Relaxed structures: R-3 CaPdF6(01-12) on Pnma Ca2SiO4(010)

2 cells of CaPdF6(01-12) on 1 of Ca2SiO4(010), with [2-1-10] along [001]; the film is strained by +0.3% and −2.1% in the plane and +0.4% along its normal. The learned potential PET-MAD placed the film on the substrate, for up to three pairs of terminations. DFT then relaxed up to 6 Å on each side of the interface, with the rest of the substrate held and the rest of the film rigid, and the same atoms of each slab alone.

The interface (34 Ca, 60 F, 48 O, 10 Pd and 12 Si atoms), relaxed in r2SCAN+rVV10:
164
Lattice="5.0723 0 0 0 11.1736 0 0 0 51.84" pbc="T T F"
O 3.615 1.5 6.69
Ca 4.864 10.66 6.67
O 4.601 8.242 7.163
O 4.279 5.368 7.816
O 1.182 0.945 7.936
Si 2.817 1.035 8.024
Ca 4.944 3.193 8.05
Si 4.879 6.88 8.11
O 1.393 6.76 8.313
O 3.411 10.685 8.268
Ca 2.585 8.597 8.443
O 3.419 1.922 9.279
O 4.052 7.295 9.518
Ca 2.632 5.454 9.562
Ca 5.036 0.123 9.83
O 0.966 3.671 10.092
O 1.412 9.444 10.168
Si 0.379 4.486 11.405
O 3.826 4.514 11.422
O 1.086 5.967 11.379
Ca 5.062 7.978 11.441
O 3.771 10.173 11.425
O 1.507 0.483 11.475
Ca 2.578 2.485 11.467
Si 2.149 10.131 11.459
O 1.028 3.767 12.745
O 1.508 9.353 12.745
Ca 0 0 13.118
Ca 2.536 5.587 13.118
O 3.564 1.82 13.49
O 4.044 7.407 13.49
O 1.276 1.039 14.804
Si 2.902 1.081 14.804
Ca 0.053 3.136 14.804
O 4.046 5.149 14.804
O 1.26 6.626 14.804
Si 4.707 6.668 14.804
Ca 2.483 8.723 14.804
O 3.563 10.736 14.804
O 3.564 1.82 16.118
O 4.044 7.407 16.118
Ca 0 0 16.49
Ca 2.536 5.587 16.49
O 1.028 3.767 16.862
O 1.508 9.353 16.862
O 1.51 0.437 18.177
Ca 2.59 2.45 18.177
Si 0.366 4.506 18.177
O 3.812 4.548 18.177
O 1.026 6.024 18.177
Ca 5.019 8.037 18.177
Si 2.17 10.092 18.177
O 3.796 10.135 18.177
O 1.028 3.767 19.491
O 1.508 9.353 19.491
Ca 0 0 19.863
Ca 2.536 5.587 19.863
O 3.564 1.82 20.235
O 4.044 7.407 20.235
Ca 0.059 3.088 21.519
O 4.074 5.085 21.466
O 1.248 6.585 21.539
Si 4.698 6.618 21.514
Ca 2.518 8.759 21.54
O 1.278 1.059 21.552
Si 2.904 1.101 21.571
O 3.608 10.788 21.605
O 3.945 7.28 22.811
O 3.504 1.925 22.871
Ca 2.544 5.369 23.112
Ca 0.029 0.196 23.439
O 1.445 9.461 23.44
O 0.945 3.611 23.741
O 0.97 6.059 24.591
Ca 0.012 8.118 24.561
O 3.847 9.934 24.613
Si 2.256 9.978 24.795
Si 0.323 4.573 24.921
O 1.729 0.324 25.039
Ca 2.559 2.415 25.023
O 3.77 4.642 24.977
O 1.777 8.886 25.954
O 1.094 4.18 26.321
Ca 2.365 6.208 26.264
F 4.592 1.574 26.369
F 4.76 6.975 26.783
F 2.378 1.892 27.517
F 3.569 10.519 27.557
F 3.305 5.058 28.034
Pd 4.023 1.105 28.142
F 2.537 7.568 28.137
Ca 1.56 9.605 28.103
Ca 1.433 3.707 28.479
Pd 4.18 6.713 28.621
F 0.615 0.384 28.74
F 4.495 2.834 28.802
F 0.719 5.779 29.04
F 4.969 8.396 29.084
F 3.36 0.683 29.909
F 3.401 6.416 30.317
F 2.418 9.231 30.439
F 2.494 3.568 30.493
F 0.96 1.616 31.519
F 0.101 4.167 31.473
F 0.96 7.199 31.539
F 0.082 9.768 31.507
Ca 4.144 0.482 32.102
Pd 1.644 3.281 32.172
Pd 1.64 8.874 32.15
Ca 4.227 6.077 32.284
F 3.196 2.395 32.84
F 2.32 4.954 32.792
F 3.196 7.982 32.84
F 2.32 10.541 32.792
F 0.788 2.969 33.853
F 0.788 8.556 33.853
F 5.032 0.199 34.258
F 5.032 5.786 34.258
F 2.624 0.778 35.271
F 3.502 3.806 35.317
F 2.624 6.365 35.271
F 3.502 9.393 35.317
Ca 1.643 2.686 35.945
Pd 4.178 5.478 35.944
Ca 1.643 8.273 35.945
Pd 4.178 11.065 35.944
F 4.856 1.563 36.568
F 0.66 4.591 36.615
F 4.856 7.15 36.568
F 0.66 10.178 36.615
F 3.324 5.166 37.629
F 3.324 10.752 37.629
F 2.496 2.395 38.033
F 2.496 7.982 38.033
F 0.088 2.974 39.047
F 0.088 8.561 39.047
F 0.965 0.416 39.093
F 0.965 6.002 39.093
Pd 1.642 2.087 39.72
Ca 4.18 4.882 39.721
Pd 1.642 7.674 39.72
Ca 4.18 10.469 39.721
F 2.31 3.764 40.349
F 2.31 9.351 40.349
F 3.187 1.194 40.4
F 3.187 6.781 40.4
F 0.745 1.773 41.382
F 0.745 7.36 41.382
F 4.923 4.606 41.855
F 4.923 10.193 41.855
F 3.388 2.565 42.907
F 2.503 5.154 42.924
F 3.388 8.152 42.907
F 2.503 10.741 42.924
Ca 1.477 1.474 43.438
Ca 1.477 7.061 43.438
Pd 4.056 4.239 43.559
Pd 4.056 9.825 43.559
F 4.739 0.33 44.209
F 0.539 3.329 44.203
F 4.739 5.917 44.209
F 0.539 8.915 44.203
F 3.185 3.879 45.183
F 3.185 9.466 45.183

The strained slab of R-3 CaPdF6(01-12) alone (10 Ca, 60 F and 10 Pd atoms), relaxed in r2SCAN+rVV10:
80
Lattice="5.0723 0 0 0 11.1736 0 0 0 32" pbc="T T F"
F 0.466 2.095 6.868
F 0.774 5.876 7.003
F 3.956 10.817 7.168
F 3.5 7.605 7.385
F 3.064 2.122 7.848
Pd 4.632 1.112 8.227
Ca 1.676 3.838 8.233
F 3.701 4.924 8.153
Pd 4.724 6.523 8.412
Ca 2.55 9.461 8.382
F 1.121 0.043 8.563
F 0.676 8.142 8.618
F 0.16 2.537 9.331
F 0.831 5.513 9.508
F 3.748 0.213 9.699
F 3.659 6.953 9.954
F 2.512 3.563 10.443
F 2.582 9.256 10.537
F 1.037 7.173 11.544
F 0.127 9.734 11.486
F 1.058 1.527 11.586
F 0.063 4.093 11.566
Ca 4.191 0.472 12.082
Pd 1.674 3.255 12.144
Ca 4.207 6.064 12.081
Pd 1.68 8.856 12.16
F 3.231 2.377 12.804
F 2.355 4.936 12.756
F 3.231 7.964 12.804
F 2.355 10.523 12.756
F 0.823 2.951 13.818
F 0.823 8.538 13.818
F 5.066 0.181 14.222
F 5.066 5.768 14.222
F 2.659 0.76 15.235
F 2.659 6.347 15.235
F 3.536 3.788 15.281
F 3.536 9.375 15.281
Ca 1.678 2.668 15.909
Pd 4.213 5.46 15.908
Ca 1.678 8.255 15.909
Pd 4.213 11.047 15.908
F 4.891 1.546 16.532
F 4.891 7.133 16.532
F 0.695 4.574 16.579
F 0.695 10.161 16.579
F 3.359 5.148 17.593
F 3.359 10.735 17.593
F 2.53 2.377 17.998
F 2.53 7.964 17.998
F 0.123 2.957 19.011
F 0.123 8.543 19.011
F 1 0.398 19.057
F 1 5.985 19.057
Pd 1.677 2.07 19.684
Ca 4.214 4.865 19.685
Pd 1.677 7.657 19.684
Ca 4.214 10.451 19.685
F 2.345 3.747 20.314
F 2.345 9.334 20.314
F 3.221 1.176 20.364
F 3.221 6.763 20.364
F 0.779 1.755 21.346
F 0.779 7.342 21.346
F 4.958 4.588 21.819
F 4.958 10.175 21.819
F 3.422 2.547 22.871
F 2.538 5.136 22.888
F 3.422 8.134 22.871
F 2.538 10.723 22.888
Ca 1.512 1.456 23.402
Ca 1.512 7.043 23.402
Pd 4.091 4.221 23.523
Pd 4.091 9.808 23.523
F 4.774 0.312 24.173
F 0.574 3.311 24.167
F 4.774 5.899 24.173
F 0.574 8.898 24.167
F 3.219 3.861 25.147
F 3.219 9.448 25.147
